Relaxed structures: P63/mmc La(0001) on Pm-3m ScF3(110)

11 cells of La(0001) on 6 of ScF3(110), with [5-4-10] along [1-12]; the film is strained by +4.8% and −1.8% in the plane and −1.6% along its normal. The learned potential PET-MAD placed the film on the substrate, for up to three pairs of terminations. DFT then relaxed up to 6 Å on each side of the interface, with the rest of the substrate held and the rest of the film rigid, and the same atoms of each slab alone.

The strained slab of P63/mmc La(0001) alone (La44), relaxed in r2SCAN+rVV10:
44
Lattice="8.0631 5.7015 0 -8.0631 11.403 0 0 0 21.6" pbc="T T F"
La -2.139 4.393 6.233
La 0.106 15.194 6.241
La 0.753 1.636 6.338
La 1.388 5.429 6.304
La 5.023 6.412 6.349
La -1.374 7.845 6.296
La 2.305 8.923 6.256
La -4.413 10.623 6.256
La -3.582 14.095 6.277
La -0.841 11.644 6.35
La 2.854 12.561 6.367
La -1.334 2.323 9.049
La 2.421 3.364 9.021
La -3.456 8.559 9.008
La 0.232 9.533 9.029
La -1.973 15.703 9.034
La 3.87 10.474 9.06
La -6.444 10.963 9.119
La 0.806 13.189 9.144
La -0.643 5.808 9.168
La 2.977 6.921 9.166
La -2.901 12.071 9.179
La 0.683 1.754 12.311
La -2.249 4.345 12.311
La 1.416 5.382 12.311
La 5.081 6.419 12.311
La -1.516 7.974 12.311
La 2.149 9.01 12.311
La -4.448 10.565 12.311
La -0.783 11.602 12.311
La 2.882 12.638 12.311
La -3.715 14.193 12.311
La -0.05 15.23 12.311
La -1.476 2.279 15.05
La 2.189 3.316 15.05
La 5.854 4.353 15.05
La -0.743 5.907 15.05
La 2.923 6.944 15.05
La -3.675 8.499 15.05
La -0.01 9.536 15.05
La 3.655 10.572 15.05
La -6.607 11.091 15.05
La -2.942 12.127 15.05
La 0.723 13.164 15.05
